Relaxed structures: P213 RhSi(110) on Fm-3m Cu(111)

2 cells of RhSi(110) on 11 of Cu(111), with [1-10] along [2-31]; the film is strained by +2.3% and −4.1% in the plane and +1.3% along its normal. The learned potential PET-MAD placed the film on the substrate, for up to three pairs of terminations. DFT then relaxed up to 6 Å on each side of the interface, with the rest of the substrate held and the rest of the film rigid, and the same atoms of each slab alone.

The interface (66 Cu, 32 Rh and 32 Si atoms), relaxed in r2SCAN+rVV10:
130
Lattice="-1.262 6.5574 0 -8.8338 -2.1858 0 0 0 38.4" pbc="T T F"
Cu -7.571 -1.462 7.01
Cu -8.833 0.724 7.01
Cu -6.309 0.724 7.01
Cu -3.785 0.724 7.01
Cu -1.261 0.724 7.01
Cu -7.571 2.909 7.01
Cu -5.047 2.909 7.01
Cu -2.523 2.909 7.01
Cu -6.309 5.095 7.01
Cu -3.785 5.095 7.01
Cu -1.261 5.095 7.01
Cu -8.834 -0.734 9.038
Cu -6.31 -0.734 9.038
Cu -3.786 -0.734 9.038
Cu -7.572 1.452 9.038
Cu -5.048 1.452 9.038
Cu -2.524 1.452 9.038
Cu -8.834 3.638 9.038
Cu -6.31 3.638 9.038
Cu -3.786 3.638 9.038
Cu -1.262 3.638 9.038
Cu -2.524 5.824 9.038
Cu -8.829 -2.184 11.07
Cu -7.567 0.002 11.07
Cu -5.043 0.002 11.07
Cu -2.519 0.002 11.07
Cu -8.829 2.188 11.07
Cu -6.305 2.188 11.07
Cu -3.781 2.188 11.07
Cu -1.257 2.188 11.07
Cu -7.567 4.374 11.07
Cu -5.043 4.374 11.07
Cu -2.519 4.374 11.07
Cu -7.571 -1.45 13.102
Cu -3.795 0.736 13.126
Cu -1.259 0.733 13.102
Cu -7.543 2.902 13.121
Cu -5.028 2.912 13.137
Cu -2.508 2.928 13.141
Cu -6.321 5.097 13.119
Cu -3.798 5.088 13.11
Cu -1.26 5.09 13.091
Cu -6.313 0.749 13.15
Cu -8.82 0.754 13.154
Cu -3.808 -0.753 15.136
Cu -8.828 -0.699 15.143
Cu -2.527 1.456 15.142
Cu -8.826 3.602 15.069
Cu -2.528 5.791 15.086
Cu -6.343 -0.699 15.153
Cu -5.058 1.466 15.226
Cu -6.281 3.623 15.181
Cu -3.772 3.624 15.227
Cu -1.242 3.667 15.245
Cu -7.58 1.492 15.334
Cu -10.054 4.333 16.998
Cu -7.649 4.308 17.04
Cu -2.46 -0.063 17.068
Cu -5.027 -0.029 17.188
Cu -1.29 2.145 17.197
Cu -3.764 2.116 17.307
Cu -5.033 4.324 17.278
Cu -7.586 0.032 17.36
Cu -6.316 2.196 17.448
Cu -2.541 4.268 17.351
Cu -8.87 2.18 17.614
Si -6.642 4.894 18.93
Si -2.278 6.017 18.92
Si -4.965 1.315 19.256
Si -0.467 2.418 19.322
Rh -7.728 -1.631 19.379
Rh -3.355 -0.46 19.409
Rh -2.788 2.354 19.92
Rh -7.227 1.27 19.984
Rh -5.403 3.446 20.289
Rh -1.02 4.552 20.294
Si -7.776 3.443 20.936
Si -3.362 4.537 20.925
Rh -5.547 -0.727 21.09
Rh -1.117 0.396 21.077
Si -7.864 -0.572 21.596
Si -3.442 0.54 21.603
Si -5.941 1.597 22.016
Si -1.529 2.698 21.999
Rh -8.316 1.669 22.63
Rh -3.888 2.759 22.622
Si -5.633 4.461 22.664
Si -1.221 5.559 22.661
Rh -7.948 4.493 23.312
Rh -3.529 5.588 23.306
Rh -4.792 0.153 23.689
Rh -0.377 1.248 23.689
Si -7.144 0.188 24.34
Si -2.727 1.281 24.34
Rh -6.167 2.564 24.326
Rh -1.75 3.657 24.326
Si -8.501 2.669 24.917
Si -4.084 3.762 24.917
Si -6.577 4.848 25.367
Si -2.16 5.94 25.367
Rh -7.673 -1.63 25.978
Rh -3.256 -0.537 25.978
Si -5.002 1.185 25.981
Si -0.585 2.278 25.981
Rh -7.302 1.204 26.613
Rh -2.885 2.296 26.613
Rh -5.42 3.425 26.957
Rh -1.003 4.518 26.957
Rh -5.54 -0.76 27.657
Rh -1.123 0.333 27.657
Si -7.767 3.49 27.674
Si -3.35 4.583 27.674
Si -7.848 -0.626 28.256
Si -3.431 0.467 28.256
Si -5.928 1.596 28.671
Si -1.511 2.689 28.671
Rh -8.313 1.726 29.196
Rh -3.896 2.819 29.196
Si -5.652 4.519 29.515
Si -1.236 5.612 29.515
Rh -7.943 4.508 30.044
Rh -3.526 5.601 30.044
Rh -4.737 0.242 30.234
Rh -0.321 1.335 30.234
Si -7.091 0.218 30.847
Si -2.675 1.311 30.847
Rh -6.193 2.505 30.921
Rh -1.776 3.598 30.921
Si -8.524 2.593 31.452
Si -4.108 3.686 31.452

The strained slab of P213 RhSi(110) alone (32 Rh and 32 Si atoms), relaxed in r2SCAN+rVV10:
64
Lattice="-1.262 6.5574 0 -8.8338 -2.1858 0 0 0 25.92" pbc="T T F"
Si -6.62 4.995 6.619
Si -2.203 6.088 6.619
Rh -7.7 -1.564 7.175
Rh -3.283 -0.471 7.175
Si -4.939 1.256 7.162
Si -0.522 2.349 7.162
Rh -7.205 1.195 7.883
Rh -2.788 2.288 7.883
Rh -5.398 3.451 8.036
Rh -0.982 4.544 8.036
Si -7.761 3.42 8.646
Si -3.345 4.513 8.646
Rh -5.507 -0.78 8.881
Rh -1.09 0.313 8.881
Si -7.847 -0.607 9.392
Si -3.43 0.486 9.392
Si -5.924 1.595 9.829
Si -1.507 2.687 9.829
Rh -8.322 1.672 10.457
Rh -3.905 2.765 10.457
Si -5.615 4.451 10.458
Si -1.198 5.543 10.458
Rh -7.935 4.501 11.121
Rh -3.518 5.594 11.121
Rh -4.789 0.153 11.492
Rh -0.372 1.246 11.492
Si -7.143 0.178 12.149
Si -2.726 1.271 12.149
Rh -6.166 2.554 12.135
Rh -1.749 3.647 12.135
Si -8.501 2.658 12.726
Si -4.084 3.751 12.726
Si -6.577 4.837 13.176
Si -2.16 5.93 13.176
Rh -7.673 -1.641 13.787
Rh -3.256 -0.548 13.787
Si -5.001 1.174 13.79
Si -0.585 2.267 13.79
Rh -7.302 1.193 14.422
Rh -2.885 2.286 14.422
Rh -5.419 3.414 14.766
Rh -1.002 4.507 14.766
Rh -5.539 -0.771 15.466
Rh -1.122 0.322 15.466
Si -7.766 3.479 15.483
Si -3.349 4.572 15.483
Si -7.847 -0.636 16.065
Si -3.43 0.457 16.065
Si -5.927 1.586 16.48
Si -1.511 2.679 16.48
Rh -8.312 1.715 17.005
Rh -3.895 2.808 17.005
Si -5.652 4.508 17.325
Si -1.235 5.601 17.325
Rh -7.942 4.498 17.853
Rh -3.526 5.591 17.853
Rh -4.737 0.231 18.043
Rh -0.32 1.324 18.043
Si -7.091 0.207 18.656
Si -2.674 1.3 18.656
Rh -6.192 2.494 18.73
Rh -1.775 3.587 18.73
Si -8.524 2.583 19.261
Si -4.107 3.676 19.261
